Relaxed structures from a DFT study of interstitial H in amorphous In-Ga-Zn oxide (In:Ga:Zn = 1:2:1)

They can include metastable forms and reference structures, such as a clean host or a free molecule. Learned potentials proposed many of the starting structures, and made any amorphous part.

A periodic cell (Ga36HIn18O99Zn18, charge -1), relaxed in r2SCAN:
172
Lattice="12.9681 0 0 0 12.9681 0 0 0 12.9681" pbc="T T T"
Ga 5.817 10.717 0.11
O 0.069 1.481 0.152
Ga 11.393 8.38 0.193
Ga 1.239 6.308 0.271
O 2.699 7.578 0.26
O 2.275 12.644 0.306
O 12.816 4.924 0.438
O 11.647 10.24 0.407
O 5.107 5.111 0.48
Zn 2.71 3.606 0.693
O 6.843 9.271 0.696
O 9.648 8.261 0.816
Ga 8.609 9.867 0.803
O 0.002 7.688 0.88
In 11.131 1.408 1.008
O 3.411 1.866 1.134
Ga 9.118 6.489 1.143
O 7.266 11.754 1.132
O 4.74 11.883 1.101
O 7.68 3.663 1.169
Ga 1.537 1.121 1.321
O 2.306 5.289 1.418
Zn 3.843 6.476 1.406
O 1.775 10.178 1.418
O 7.348 6.59 1.495
O 9.134 1.101 1.577
Ga 6.489 5.001 1.704
O 10.567 5.815 1.999
Ga 12.888 4.116 2.087
Ga 0.802 8.848 2.101
Ga 11.281 10.946 2.149
O 11.724 12.685 2.208
O 6.31 1.442 2.316
Ga 7.944 2.227 2.347
O 1.173 2.748 2.252
O 11.341 3.078 2.266
Zn 6.421 8.147 2.278
O 9.462 10.618 2.34
Ga 6.066 12.564 2.334
In 2.94 11.625 2.4
Zn 4.452 1.91 2.762
O 4.625 7.579 2.759
O 1.345 12.942 2.79
O 12.234 9.57 2.971
O 1.736 7.874 3.337
O 4.334 0.036 3.388
O 6.147 4.725 3.455
O 0.405 4.75 3.81
Ga 10.504 5.947 3.818
O 7.35 8.768 3.847
Ga 12.749 0.149 3.85
Ga 10.6 2.794 3.941
O 8.742 2.902 3.852
O 3.653 3.22 3.893
Ga 3.459 8.452 3.869
O 3.599 10.313 3.942
O 6.75 11.815 3.895
O 8.691 6.126 4.072
In 8.377 10.593 4.193
In 1.663 3.044 4.295
Zn 0.655 6.629 4.282
O 11.303 1.248 4.513
O 11.705 7.187 4.489
Ga 11.604 9.062 4.631
Ga 4.846 4.302 4.684
O 12.081 11.684 4.849
O 10.9 4.396 4.887
O 0.994 1.224 5.033
In 7.804 4.383 5.023
Ga 7.894 7.567 5.114
O 9.885 9.385 5.137
In 5.154 12.282 5.119
O 6.077 3.244 5.589
O 3.327 8.278 5.73
Zn 10.62 12.838 5.844
H 9.527 7.128 5.871
Zn 3.064 10.18 5.948
O 4.175 5.412 5.993
O 7.063 6.155 6.089
O 12.687 9.299 6.128
O 1.688 11.48 6.122
Ga 1.99 0.344 6.246
O 8.842 11.524 6.181
O 1.513 3.718 6.321
In 12.547 4.589 6.252
O 0.783 6.441 6.261
O 3.784 0.318 6.504
Ga 12.89 11.116 6.508
Zn 2.733 6.699 6.637
O 7.663 8.799 6.622
O 6.204 0.401 6.696
O 9.433 1.228 6.703
O 4.923 10.749 6.68
O 8.849 4.158 6.958
Ga 9.23 9.762 6.95
Ga 5.58 5.874 7.146
In 12.389 7.639 7.348
In 5.537 2.43 7.375
Ga 10.002 2.756 7.414
O 11.862 2.881 7.418
In 9.313 6.296 7.369
Zn 5.925 9.195 7.364
O 11.591 12.026 7.409
In 8.071 0.014 7.669
O 11.424 5.715 7.721
O 10.368 8.315 7.822
Ga 4.98 12.283 7.81
O 1.21 0.722 7.9
Ga 2.424 3.936 7.887
O 5.243 7.437 8.017
O 5.953 4.471 8.228
O 3.702 2.667 8.348
O 2.651 5.711 8.388
Ga 0.086 2.039 8.579
O 9.104 10.41 8.738
O 0.973 10.951 8.715
O 7.024 1.971 8.82
Zn 10.621 11.749 8.961
O 6.537 12.148 8.971
In 7.713 3.986 9.149
Ga 1.931 12.438 9.125
O 1.222 3.375 9.229
O 3.747 11.994 9.151
O 9.718 3.109 9.275
O 12.949 8.187 9.267
Zn 10.75 4.796 9.381
O 8.931 5.803 9.357
O 9.267 0.027 9.537
O 5.862 9.541 9.474
Ga 5.383 7.796 9.831
In 10.255 8.713 9.869
Ga 0.322 9.889 10.008
O 12.199 1.501 10.148
Ga 2.913 5.994 10.193
In 7.667 10.445 10.264
O 11.429 10.418 10.292
In 3.224 2.463 10.432
O 3.616 7.691 10.425
Zn 4.702 10.916 10.395
O 1.956 0.659 10.522
In 6.542 0.749 10.477
Zn 12.721 6.795 10.594
In 10.11 1.564 10.68
O 4.015 4.614 10.748
O 8.407 8.516 10.705
O 11.946 4.971 10.782
O 6.246 6.643 10.946
Zn 0.615 4.047 11.137
Zn 8.225 6.651 11.103
O 7.08 4.046 11.22
O 4.748 1.301 11.297
O 1.406 6.03 11.3
O 1.465 9.618 11.417
Ga 0.386 0.761 11.472
O 11.28 7.747 11.462
O 6.414 11.648 11.504
Ga 5.554 5.065 11.632
O 12.928 11.945 11.608
O 8.027 1.525 11.743
Ga 3.01 8.732 11.893
Ga 11.156 11.355 11.945
O 1.966 3.053 11.958
O 4.363 9.968 12.033
O 9.161 10.852 12.216
O 10.546 0.137 12.275
O 10.186 2.988 12.349
Ga 8.389 3.516 12.437
O 9.154 5.523 12.465
Zn 11.051 4.798 12.576
Zn 3.978 0.437 12.813
Zn 1.249 11.08 12.765
In 8.513 12.844 12.951

A periodic cell (Ga36HIn18O99Zn18, charge -1), relaxed in HSE06:
172
Lattice="12.9681 0 0 0 12.9681 0 0 0 12.9681" pbc="T T T"
Ga 5.824 10.719 0.107
O 0.076 1.478 0.153
O 2.695 7.578 0.25
Ga 11.396 8.399 0.187
Ga 1.238 6.311 0.273
O 2.285 12.643 0.31
O 11.636 10.252 0.42
O 12.814 4.932 0.454
O 5.137 5.139 0.475
Zn 2.692 3.597 0.681
O 6.851 9.292 0.722
O 9.655 8.27 0.813
Ga 8.617 9.879 0.809
O 12.966 7.697 0.873
In 11.142 1.398 1.006
O 3.416 1.868 1.139
Ga 9.118 6.506 1.138
O 7.264 11.779 1.116
O 4.747 11.874 1.107
O 7.668 3.656 1.164
Ga 1.543 1.112 1.322
O 2.313 5.287 1.399
Zn 3.846 6.479 1.387
O 1.756 10.185 1.433
O 7.362 6.59 1.536
O 9.142 1.12 1.561
Ga 6.499 5.005 1.713
O 10.537 5.802 2.006
Ga 12.902 4.102 2.086
Ga 0.786 8.851 2.106
Ga 11.271 10.949 2.166
O 11.719 12.686 2.205
Ga 7.947 2.228 2.346
O 1.186 2.739 2.256
O 11.357 3.063 2.26
Zn 6.413 8.152 2.293
Ga 6.072 12.556 2.339
O 6.322 1.432 2.352
O 9.453 10.619 2.358
In 2.94 11.617 2.399
Zn 4.448 1.895 2.771
O 4.613 7.576 2.758
O 1.347 12.933 2.783
O 12.214 9.563 2.975
O 1.715 7.864 3.33
O 4.342 0.015 3.393
O 6.144 4.702 3.456
Ga 12.754 0.157 3.841
O 8.751 2.915 3.844
O 0.426 4.737 3.798
Ga 10.495 5.926 3.819
Ga 10.608 2.794 3.932
O 3.656 3.197 3.926
Ga 3.435 8.438 3.86
O 7.348 8.76 3.868
O 3.565 10.291 3.92
O 6.751 11.807 3.9
O 8.698 6.115 4.12
In 8.365 10.578 4.205
In 1.667 3.045 4.3
Zn 0.641 6.614 4.284
O 11.316 1.256 4.51
O 11.692 7.17 4.471
Ga 11.577 9.027 4.621
Ga 4.848 4.293 4.692
O 12.073 11.692 4.817
O 10.931 4.385 4.879
O 1.018 1.219 5.021
In 7.8 4.377 5.03
Ga 7.881 7.558 5.131
O 9.875 9.384 5.145
In 5.185 12.328 5.13
O 6.079 3.255 5.613
O 3.307 8.273 5.718
Zn 10.623 12.85 5.84
H 9.541 7.14 5.902
Zn 3.077 10.19 5.919
O 4.176 5.404 5.997
O 7.05 6.148 6.084
O 12.658 9.283 6.111
O 1.672 11.468 6.125
Ga 1.982 0.326 6.247
O 8.824 11.512 6.187
O 1.501 3.725 6.323
In 12.542 4.586 6.271
O 0.761 6.441 6.269
Ga 12.87 11.102 6.449
O 3.776 0.292 6.501
Zn 2.724 6.695 6.638
O 7.661 8.791 6.631
O 6.195 0.426 6.714
O 9.421 1.229 6.697
O 4.934 10.765 6.662
O 8.862 4.158 6.947
Ga 9.224 9.754 6.957
Ga 5.578 5.87 7.146
In 5.545 2.456 7.401
Ga 9.995 2.749 7.414
O 11.853 2.879 7.428
In 9.329 6.277 7.37
In 12.385 7.646 7.359
Zn 5.916 9.194 7.353
O 11.596 12.002 7.381
In 8.07 0.011 7.662
O 11.427 5.716 7.726
O 10.374 8.319 7.843
Ga 4.974 12.284 7.807
O 1.214 0.725 7.9
Ga 2.415 3.932 7.889
O 5.235 7.434 8.009
O 5.972 4.481 8.234
O 3.706 2.681 8.357
O 2.648 5.702 8.395
Ga 0.081 2.03 8.58
O 9.104 10.412 8.742
O 0.995 10.959 8.749
O 7.011 1.984 8.836
Zn 10.636 11.749 8.947
O 6.543 12.157 8.964
Ga 1.941 12.446 9.129
O 1.208 3.373 9.217
In 7.715 3.983 9.162
O 3.756 12.003 9.155
O 9.71 3.106 9.27
O 8.925 5.792 9.345
O 12.963 8.194 9.261
Zn 10.75 4.788 9.384
O 9.294 0.047 9.496
O 5.862 9.532 9.463
Ga 5.374 7.791 9.817
In 10.26 8.742 9.872
Ga 0.329 9.891 10.013
O 12.192 1.5 10.148
Ga 2.916 5.989 10.196
In 7.656 10.433 10.244
O 11.435 10.434 10.297
In 3.231 2.456 10.434
O 3.618 7.685 10.428
Zn 4.709 10.908 10.391
O 1.946 0.673 10.516
In 6.54 0.742 10.473
Zn 12.723 6.81 10.598
In 10.098 1.562 10.674
O 8.422 8.534 10.707
O 4.024 4.619 10.753
O 11.941 4.987 10.785
O 6.247 6.645 10.928
Zn 0.623 4.062 11.108
Zn 8.226 6.662 11.079
O 7.087 4.052 11.223
O 4.747 1.287 11.285
O 1.407 6.033 11.298
O 1.467 9.616 11.422
Ga 0.38 0.761 11.469
O 11.287 7.782 11.453
O 6.42 11.622 11.488
Ga 5.562 5.074 11.629
O 12.925 11.952 11.626
O 8.025 1.498 11.724
O 1.972 3.063 11.935
Ga 3.012 8.733 11.89
O 4.367 9.962 12.032
Ga 11.157 11.364 11.955
O 9.173 10.87 12.237
O 10.548 0.15 12.27
O 10.169 2.996 12.328
Ga 8.394 3.547 12.442
O 9.147 5.537 12.467
Zn 11.055 4.792 12.578
Zn 3.988 0.442 12.828
Zn 1.255 11.082 12.769
In 8.524 12.855 12.952

A periodic cell (Ga36HIn18O99Zn18, charge -1), relaxed in r2SCAN:
172
Lattice="12.9681 0 0 0 12.9681 0 0 0 12.9681" pbc="T T T"
Ga 5.843 10.681 0.108
O 0.049 1.431 0.161
Ga 11.396 8.37 0.188
Ga 1.223 6.302 0.283
O 2.668 7.598 0.285
O 2.289 12.639 0.295
O 12.783 4.927 0.419
O 5.154 5.154 0.427
O 11.701 10.217 0.454
Zn 2.667 3.581 0.698
O 6.844 9.229 0.744
O 9.66 8.243 0.816
O 12.96 7.677 0.915
Ga 8.605 9.859 0.861
In 11.12 1.351 1.032
O 3.417 1.857 1.13
O 7.669 3.616 1.131
Ga 9.148 6.47 1.147
O 7.299 11.699 1.141
O 4.771 11.88 1.085
Ga 1.535 1.112 1.314
Zn 3.87 6.457 1.337
O 2.318 5.284 1.394
O 1.779 10.166 1.38
O 9.118 1.064 1.564
O 7.408 6.532 1.625
Ga 6.497 4.961 1.68
Ga 12.846 4.103 2.058
O 10.553 5.8 2.075
Ga 0.825 8.85 2.108
O 1.161 2.753 2.219
O 11.316 3.056 2.239
Ga 11.264 10.901 2.183
O 6.323 1.386 2.337
Ga 7.94 2.208 2.336
Zn 6.469 8.1 2.337
In 2.946 11.628 2.338
Ga 6.092 12.511 2.335
O 11.694 12.641 2.273
O 9.465 10.531 2.431
O 4.655 7.506 2.749
Zn 4.477 1.914 2.753
O 1.329 12.915 2.765
O 12.293 9.597 3.036
O 4.311 0.024 3.379
O 6.142 4.517 3.384
O 1.754 7.876 3.369
O 8.737 2.879 3.849
O 0.396 4.754 3.764
Ga 3.5 8.409 3.821
O 3.53 10.255 3.848
Ga 12.778 0.16 3.875
Ga 10.593 2.794 3.923
O 3.652 3.234 3.855
Ga 10.52 5.916 3.883
O 7.401 8.661 3.925
O 6.714 11.727 3.899
In 1.673 3.089 4.266
Zn 0.669 6.6 4.264
In 8.343 10.495 4.281
O 8.771 6.084 4.35
O 11.309 1.259 4.494
O 11.726 7.151 4.547
Ga 4.849 4.299 4.687
Ga 11.673 9.008 4.662
O 10.938 4.349 4.901
O 1.035 1.254 4.985
O 12.146 11.8 5.032
In 7.759 4.325 5.054
In 5.184 12.41 5.118
O 9.982 9.405 5.23
Ga 7.78 7.448 5.268
O 6.031 3.183 5.598
O 6.546 6.091 5.684
Zn 10.568 12.828 5.735
O 3.538 8.312 5.752
Zn 2.984 10.264 5.76
O 3.989 5.203 6.09
O 12.859 9.267 6.081
O 8.864 11.591 6.103
Ga 1.998 0.422 6.248
O 0.853 6.442 6.238
O 1.699 11.551 6.179
O 1.468 3.67 6.327
In 12.551 4.598 6.262
O 3.792 0.438 6.547
O 7.221 8.93 6.528
Zn 2.76 6.712 6.64
O 4.784 10.824 6.57
Ga 12.939 11.063 6.63
O 6.22 0.38 6.704
O 9.566 1.14 6.816
Zn 5.266 8.959 6.897
O 8.783 4.092 6.962
Ga 9.846 10.131 6.976
Ga 5.474 5.777 7.127
In 9.335 6.486 7.293
In 5.508 2.398 7.397
Ga 10 2.762 7.413
O 11.854 2.928 7.446
In 12.502 7.648 7.371
H 7.574 8.762 7.412
O 11.266 11.355 7.421
In 8.065 0.01 7.681
O 11.42 5.781 7.658
Ga 2.451 3.974 7.84
O 10.55 8.448 7.832
Ga 4.936 12.246 7.804
O 1.081 0.699 7.862
O 5.109 7.346 7.991
O 5.949 4.448 8.234
O 3.683 2.68 8.356
O 2.596 5.736 8.409
Ga 0.086 2.099 8.594
O 9.014 10.386 8.69
O 0.803 11.007 8.659
O 7.041 1.956 8.804
O 6.485 12.142 8.96
In 7.757 4.019 9.084
Zn 10.564 11.743 9.146
O 3.666 11.936 9.115
Ga 1.871 12.442 9.08
O 1.251 3.394 9.226
O 9.732 3.115 9.275
Zn 10.741 4.844 9.32
O 0.148 8.162 9.277
O 8.989 5.827 9.368
O 5.695 9.536 9.456
O 9.235 0.033 9.569
Ga 5.333 7.787 9.786
In 10.179 8.708 9.879
Ga 0.295 9.882 9.999
O 12.186 1.483 10.13
In 7.501 10.397 10.12
Ga 2.885 5.983 10.207
O 11.401 10.377 10.343
In 3.194 2.464 10.423
Zn 4.588 10.893 10.417
O 1.919 0.648 10.483
In 6.536 0.75 10.468
O 3.595 7.667 10.457
Zn 12.721 6.788 10.577
In 10.107 1.586 10.685
O 11.951 4.967 10.73
O 8.326 8.53 10.684
O 3.989 4.595 10.751
O 6.236 6.622 10.86
Zn 0.613 4.051 11.136
Zn 8.216 6.626 11.061
O 7.092 4.042 11.172
O 4.722 1.277 11.262
O 1.393 6.017 11.328
O 1.528 9.697 11.344
O 11.29 7.763 11.442
Ga 0.365 0.752 11.463
O 6.441 11.624 11.505
Ga 5.561 5.052 11.572
O 12.907 11.931 11.595
O 8.01 1.513 11.746
Ga 3 8.73 11.904
O 1.926 3.009 11.962
Ga 11.148 11.332 12.009
O 4.351 9.966 12.074
O 10.548 0.139 12.264
O 10.174 2.987 12.334
O 9.231 10.833 12.316
Ga 8.372 3.488 12.406
Zn 11.036 4.785 12.501
O 9.152 5.531 12.47
Zn 1.245 11.088 12.745
Zn 3.999 0.437 12.814
In 8.504 12.81 12.92

A periodic cell (Ga36HIn18O99Zn18, charge -1), relaxed in HSE06:
172
Lattice="12.9681 0 0 0 12.9681 0 0 0 12.9681" pbc="T T T"
Ga 5.851 10.682 0.098
O 0.061 1.427 0.166
Ga 11.398 8.383 0.191
Ga 1.223 6.304 0.282
O 2.664 7.598 0.268
O 2.302 12.637 0.309
O 12.783 4.934 0.427
O 5.178 5.176 0.421
O 11.701 10.223 0.47
Zn 2.658 3.573 0.68
O 9.666 8.252 0.821
O 6.855 9.253 0.768
O 12.96 7.685 0.912
Ga 8.615 9.872 0.872
In 11.14 1.336 1.045
O 3.423 1.859 1.136
O 7.655 3.608 1.125
Ga 9.144 6.484 1.148
O 7.298 11.726 1.121
O 4.779 11.87 1.089
Ga 1.544 1.105 1.322
Zn 3.871 6.466 1.321
O 2.327 5.282 1.37
O 1.767 10.17 1.396
O 9.134 1.083 1.558
O 7.412 6.53 1.645
Ga 6.502 4.963 1.686
Ga 12.864 4.093 2.054
O 10.534 5.798 2.078
Ga 0.812 8.854 2.116
O 1.175 2.746 2.221
O 11.335 3.046 2.234
Ga 11.258 10.9 2.196
Ga 7.946 2.21 2.337
Zn 6.464 8.102 2.346
In 2.948 11.623 2.337
Ga 6.1 12.503 2.337
O 11.699 12.637 2.28
O 6.337 1.376 2.371
O 9.46 10.539 2.449
O 4.642 7.519 2.743
Zn 4.476 1.897 2.763
O 1.336 12.912 2.77
O 12.281 9.595 3.047
O 4.325 0.002 3.383
O 6.132 4.506 3.381
O 1.737 7.871 3.369
O 0.422 4.749 3.745
O 8.748 2.892 3.841
Ga 3.48 8.405 3.816
O 3.503 10.245 3.836
Ga 12.786 0.164 3.88
Ga 10.603 2.797 3.915
O 3.653 3.204 3.89
Ga 10.516 5.904 3.882
O 7.423 8.649 3.929
O 6.717 11.714 3.9
In 1.673 3.093 4.27
Zn 0.654 6.592 4.272
In 8.338 10.483 4.293
O 8.775 6.059 4.364
O 11.315 1.263 4.486
O 11.714 7.146 4.534
Ga 4.852 4.287 4.69
Ga 11.658 8.992 4.665
O 10.972 4.346 4.89
O 1.052 1.257 4.981
O 12.148 11.812 5.034
In 7.762 4.316 5.065
In 5.21 12.427 5.12
O 9.981 9.412 5.243
Ga 7.786 7.43 5.267
O 6.035 3.189 5.614
O 6.554 6.077 5.682
O 3.527 8.312 5.744
Zn 2.992 10.279 5.745
Zn 10.561 12.834 5.726
O 3.997 5.211 6.075
O 12.832 9.26 6.088
O 8.855 11.585 6.105
Ga 1.995 0.411 6.247
O 1.688 11.544 6.192
O 1.456 3.689 6.326
In 12.541 4.599 6.287
O 0.832 6.448 6.252
O 3.788 0.418 6.541
O 7.204 8.909 6.522
Zn 2.752 6.702 6.639
O 4.79 10.833 6.553
Ga 12.927 11.057 6.617
O 6.214 0.395 6.711
O 9.55 1.138 6.809
Zn 5.254 8.95 6.872
O 8.785 4.075 6.96
Ga 9.848 10.136 6.983
Ga 5.477 5.771 7.117
In 9.333 6.495 7.305
In 5.515 2.415 7.411
Ga 9.993 2.75 7.418
In 12.49 7.653 7.385
H 7.558 8.722 7.397
O 11.265 11.356 7.416
O 11.845 2.925 7.456
In 8.059 0.012 7.674
O 11.416 5.788 7.664
Ga 2.436 3.962 7.846
Ga 4.924 12.248 7.793
O 1.088 0.704 7.861
O 10.553 8.459 7.861
O 5.097 7.334 7.978
O 5.964 4.451 8.227
O 3.686 2.687 8.36
O 2.597 5.719 8.413
Ga 0.077 2.087 8.598
O 9.015 10.402 8.693
O 0.797 11.018 8.673
O 7.023 1.959 8.816
O 6.481 12.147 8.948
In 7.758 4.012 9.083
Zn 10.572 11.756 9.142
O 3.664 11.934 9.11
Ga 1.873 12.444 9.078
O 1.238 3.385 9.218
O 9.725 3.109 9.273
Zn 10.73 4.84 9.325
O 0.146 8.172 9.276
O 8.975 5.812 9.361
O 5.683 9.521 9.436
O 9.248 0.057 9.543
Ga 5.319 7.774 9.766
In 10.187 8.747 9.892
Ga 0.297 9.887 10.001
O 12.179 1.478 10.134
In 7.477 10.381 10.076
Ga 2.887 5.972 10.209
In 3.201 2.45 10.422
O 11.406 10.402 10.354
Zn 4.595 10.884 10.408
O 1.91 0.651 10.476
In 6.538 0.738 10.466
O 3.593 7.657 10.453
Zn 12.718 6.802 10.585
In 10.097 1.588 10.686
O 11.944 4.981 10.731
O 8.338 8.549 10.674
O 3.996 4.594 10.755
O 6.232 6.625 10.844
Zn 8.213 6.638 11.041
Zn 0.618 4.063 11.112
O 4.721 1.255 11.248
O 7.096 4.047 11.168
O 1.392 6.019 11.323
O 1.535 9.701 11.338
O 11.295 7.798 11.44
Ga 0.362 0.752 11.465
O 6.443 11.589 11.478
Ga 5.568 5.059 11.568
O 12.911 11.936 11.619
O 8.003 1.489 11.739
O 1.932 3.013 11.938
Ga 3.003 8.729 11.894
Ga 11.157 11.343 12.029
O 4.355 9.959 12.068
O 10.56 0.157 12.267
O 10.153 3 12.31
Ga 8.369 3.51 12.406
O 9.257 10.857 12.356
Zn 11.035 4.782 12.503
O 9.144 5.546 12.474
Zn 1.26 11.086 12.749
Zn 4.01 0.442 12.829
In 8.524 12.825 12.931

A periodic cell (Ga36HIn18O99Zn18, charge -1), relaxed in r2SCAN:
172
Lattice="12.9681 0 0 0 12.9681 0 0 0 12.9681" pbc="T T T"
In 8.469 12.812 0.022
Ga 5.777 10.763 0.093
O 12.938 1.481 0.165
O 2.68 7.644 0.238
Ga 11.428 8.365 0.229
Ga 1.227 6.333 0.266
O 12.757 4.981 0.43
O 11.662 10.238 0.395
O 5.143 5.22 0.484
O 6.815 9.264 0.635
Zn 2.623 3.565 0.72
O 9.677 8.219 0.832
Ga 8.598 9.782 0.794
O 0.031 7.713 0.944
In 11.078 1.404 1.072
O 7.139 11.775 1.131
O 4.597 11.918 1.086
O 3.346 1.812 1.191
O 7.668 3.65 1.21
Ga 9.191 6.444 1.237
Ga 1.461 1.134 1.303
O 2.316 5.301 1.36
Zn 3.826 6.509 1.363
O 1.824 10.243 1.386
O 9.078 1.082 1.633
Ga 6.49 5.003 1.707
O 7.446 6.552 1.714
Ga 12.803 4.167 2.078
Ga 0.867 8.899 2.102
Ga 11.267 10.947 2.118
O 1.12 2.788 2.218
O 10.562 5.828 2.236
Zn 6.384 8.146 2.214
O 11.31 3.073 2.321
O 9.44 10.635 2.259
Ga 5.968 12.588 2.33
O 11.649 12.69 2.339
O 6.256 1.457 2.37
Ga 7.9 2.225 2.402
In 2.939 11.605 2.543
O 4.62 7.564 2.745
O 1.291 12.867 2.682
Zn 4.409 1.942 2.81
O 12.302 9.651 2.976
O 6.091 4.596 3.41
O 1.754 7.899 3.351
O 4.295 0.05 3.461
O 7.37 8.759 3.739
O 0.392 4.809 3.764
O 6.686 11.758 3.821
Ga 12.741 0.169 3.9
O 8.728 2.978 3.862
O 3.618 3.297 3.884
Ga 3.484 8.416 3.897
Ga 10.58 2.8 3.992
Ga 10.577 6.004 4.026
O 3.605 10.268 3.984
In 8.357 10.565 4.111
In 1.63 3.117 4.262
Zn 0.701 6.642 4.33
O 11.251 1.255 4.62
O 11.779 7.238 4.642
Ga 11.708 9.122 4.641
Ga 4.813 4.332 4.746
O 8.868 6.23 4.652
O 1.076 1.215 4.908
O 10.978 4.378 4.981
In 7.686 4.458 4.973
Ga 7.658 7.624 5.132
O 9.983 9.447 5.055
O 12.209 11.784 5.059
In 5.264 12.346 5.159
O 6.072 3.237 5.574
O 6.474 6.243 5.574
O 3.39 8.242 5.752
Zn 10.545 12.658 5.778
O 8.783 11.603 5.921
Zn 3.149 10.166 5.991
H 9.853 4.182 6.108
O 12.88 9.249 6.077
Ga 1.979 0.319 6.185
O 4.03 5.187 6.227
O 1.745 11.444 6.225
O 1.517 3.65 6.328
O 0.828 6.407 6.305
In 12.6 4.568 6.399
O 3.78 0.369 6.505
O 7.757 8.891 6.519
O 6.269 0.448 6.697
O 9.116 3.775 6.654
Zn 2.736 6.74 6.703
O 4.988 10.795 6.69
Ga 12.92 11.014 6.695
Ga 9.453 9.959 6.855
Ga 5.561 5.922 7.134
O 9.728 0.777 7.214
In 12.341 7.64 7.268
O 11.14 11.146 7.343
In 5.684 2.463 7.411
Zn 6.105 9.303 7.445
In 9.055 6.594 7.514
Ga 10.11 2.461 7.583
O 11.918 2.886 7.579
O 11.362 5.776 7.657
In 7.981 12.716 7.739
O 1.04 0.64 7.773
Ga 2.59 4.003 7.781
O 10.326 8.407 7.775
Ga 4.807 12.347 7.808
O 5.354 7.488 8.031
O 6.206 4.536 8.11
O 3.83 2.726 8.326
O 2.649 5.761 8.432
O 8.664 10.718 8.479
O 0.687 10.997 8.64
Ga 0.208 2.037 8.695
O 7.102 2.041 8.901
Zn 10.446 11.752 8.974
O 6.222 12.314 9.039
Ga 1.83 12.395 9.007
O 3.555 11.77 9.055
O 1.382 3.393 9.194
O 9.731 3.062 9.32
In 7.774 4.032 9.318
Zn 10.798 4.769 9.26
O 12.743 8.229 9.285
O 5.991 9.561 9.518
O 9.061 5.741 9.567
Ga 5.458 7.826 9.848
In 10.447 8.485 9.872
O 9.191 12.881 9.869
Ga 0.183 9.974 10.05
O 12.258 1.496 10.232
Ga 2.958 6.007 10.22
O 1.885 0.736 10.28
O 11.25 10.376 10.309
Zn 4.821 11 10.312
In 3.233 2.484 10.374
O 3.685 7.699 10.44
In 7.814 10.423 10.38
In 6.554 0.823 10.535
Zn 12.794 6.741 10.551
O 8.555 8.484 10.612
O 4.067 4.627 10.745
O 12.016 4.911 10.681
In 10.185 1.529 10.764
O 6.319 6.672 10.974
Zn 0.658 3.997 11.106
Zn 8.301 6.649 11.188
O 4.698 1.288 11.286
O 7.071 4.048 11.319
O 1.445 6.017 11.312
O 1.458 9.63 11.333
O 6.488 11.672 11.516
O 12.888 11.864 11.481
Ga 0.544 0.678 11.564
O 11.363 7.608 11.555
Ga 5.576 5.114 11.656
O 7.998 1.555 11.861
Ga 3.029 8.782 11.851
Ga 11.101 11.345 11.941
O 1.97 2.982 11.955
O 4.354 10.052 11.972
O 9.124 10.805 12.249
O 10.519 0.085 12.399
O 10.196 2.973 12.383
Zn 11.061 4.795 12.421
Ga 8.381 3.432 12.502
O 9.195 5.514 12.573
Zn 1.252 11.071 12.722
Zn 3.891 0.453 12.802
O 2.028 12.859 12.883
